Relaxed point defects in Ba3BO3Sb (P63/mmc)

Each is one defect in a periodic cell, named by the atoms that it adds and removes. Nearby atoms may have rearranged, and its site needn't be the most stable one. Unless it was free, the lattice is the bulk crystal's, which may come from another functional.

One interstitial H atom (B6Ba18HO18Sb6, charge +1), relaxed in r2SCAN:
49
Lattice="8.3928 4.8456 0 0 9.6911 0 0 0 14.6424" pbc="T T T"
Sb 5.616 9.675 0.003
Ba 0.021 6.45 1.575
Ba 5.61 6.438 1.576
Ba 2.809 11.295 1.56
O 1.212 2.525 3.645
Ba 2.807 4.834 3.606
B 2.82 8.066 3.649
O 2.819 9.457 3.638
Ba 0.008 9.68 3.611
Ba 5.606 9.678 3.584
O 4.405 12.203 3.638
B 5.61 12.897 3.649
B 0.005 3.222 3.663
O 0.007 4.613 3.672
O 5.609 4.6 3.655
O 1.612 7.369 3.655
O 4.023 7.368 3.657
O 7.194 7.37 3.673
O 6.817 12.204 3.657
Ba 2.756 1.633 5.641
Ba 5.591 6.377 5.674
Ba 0.063 6.497 5.674
H 6.95 8.907 6.641
Sb 2.809 4.804 7.319
Sb 0.041 9.687 7.32
Sb 5.564 9.703 7.328
Ba 0.079 3.179 8.99
Ba 5.651 3.289 8.966
Ba 2.763 7.991 8.968
O 2.837 9.884 10.946
O 4.043 11.972 10.946
O 1.632 2.282 10.987
Ba 2.83 4.813 11.035
O 0.02 5.042 10.993
O 5.627 5.053 10.991
B 0.019 6.434 10.992
B 5.623 6.446 10.991
O 1.227 7.128 10.993
O 4.416 7.137 10.984
O 6.828 7.142 10.993
Ba 0.039 9.67 11.029
B 2.838 11.276 10.96
O 7.209 11.977 10.984
Ba 5.628 9.663 11.061
Ba 0.042 3.205 13.074
Ba 2.819 8.046 13.06
Ba 5.624 12.904 13.061
Sb 2.821 4.828 14.638
Sb 0.024 9.668 14.64

One interstitial H atom (B6Ba18HO18Sb6, charge -1), loosely relaxed in r2SCAN:
49
Lattice="8.3928 4.8456 0 0 9.6911 0 0 0 14.6424" pbc="T T T"
H 5.543 3.227 1.138
Ba 5.589 6.114 1.545
Ba 3.077 11.447 1.543
Ba 8.156 11.413 1.575
Ba 2.727 4.853 3.636
Ba 5.591 9.566 3.613
Ba 0.086 9.711 3.608
O 1.226 2.53 3.665
B 0.005 3.201 3.653
O 3.996 7.322 3.665
O 7.204 7.328 3.658
O 1.582 7.365 3.659
B 2.802 8.041 3.655
O 2.828 9.434 3.659
O 8.376 9.441 3.656
O 6.801 12.192 3.749
B 5.598 12.89 3.73
O 5.599 4.589 3.769
O 4.395 12.192 3.768
Ba 5.6 6.402 5.718
Ba 2.821 11.286 5.716
Ba 8.36 11.295 5.716
Sb 2.792 4.814 7.33
Sb 5.594 9.648 7.322
Sb 0.01 9.662 7.33
Ba 0.001 3.197 8.927
Ba 2.798 8.044 8.928
Ba 5.593 12.891 8.968
O 1.587 2.284 10.964
Ba 2.791 4.824 11.026
O 5.587 5.039 11.02
B 5.589 6.431 10.987
O 1.197 7.133 10.96
O 4.384 7.126 10.967
O 6.794 7.126 10.97
Ba 5.592 9.656 11.027
O 2.792 9.886 10.966
O 8.383 9.887 10.958
B 2.791 11.277 10.983
B 8.387 11.279 10.979
O 3.995 11.974 11.018
O 7.182 11.974 11.015
Ba 8.392 14.511 11.024
Ba 0.002 3.199 13.071
Ba 2.8 8.051 13.069
Ba 5.597 12.889 13.163
Sb 2.604 4.932 14.617
Sb 5.593 9.465 14.628
Sb 0.177 9.768 14.626

One interstitial H atom (B6Ba18HO18Sb6, atomic moments summing to 0.3 μB), relaxed in r2SCAN:
49
Lattice="8.3928 4.8456 0 0 9.6911 0 0 0 14.6424" pbc="T T T"
Sb 5.615 9.608 0.013
Sb 0.06 9.668 0.011
H 4.341 3.925 0.867
Ba 5.621 6.346 1.613
Ba 2.884 11.295 1.611
Ba 8.38 11.285 1.631
O 1.247 2.492 3.666
B 0.038 3.181 3.666
O 0.036 4.574 3.671
O 5.633 4.573 3.727
Ba 2.829 4.798 3.693
O 1.628 7.328 3.671
O 4.036 7.322 3.666
O 7.227 7.326 3.662
B 2.833 8.024 3.665
O 2.838 9.417 3.661
Ba 5.624 9.625 3.665
Ba 0.047 9.654 3.663
O 4.426 12.174 3.728
O 6.834 12.177 3.672
B 5.629 12.873 3.702
Ba 0.018 6.421 5.732
Ba 5.63 6.411 5.74
Ba 2.832 11.254 5.743
Sb 2.825 4.799 7.331
Sb 0.027 9.644 7.339
Sb 5.62 9.649 7.339
Ba 0.024 3.182 8.93
Ba 2.823 8.038 8.928
Ba 5.621 12.873 8.948
O 1.611 2.274 10.994
Ba 2.812 4.804 10.969
O 0.014 5.028 10.97
O 5.609 5.025 11.011
B 0.016 6.42 10.992
B 5.609 6.416 11
O 1.22 7.119 10.969
O 4.404 7.112 10.994
O 6.814 7.113 10.995
Ba 0.021 9.647 10.998
Ba 5.619 9.651 10.999
O 2.815 9.876 10.993
B 2.816 11.269 10.999
O 4.021 11.965 11.01
O 7.202 11.962 11.021
Ba 0.003 3.168 13.045
Ba 2.823 8.063 13.046
Ba 5.619 12.876 13.094
Sb 2.728 4.853 14.598
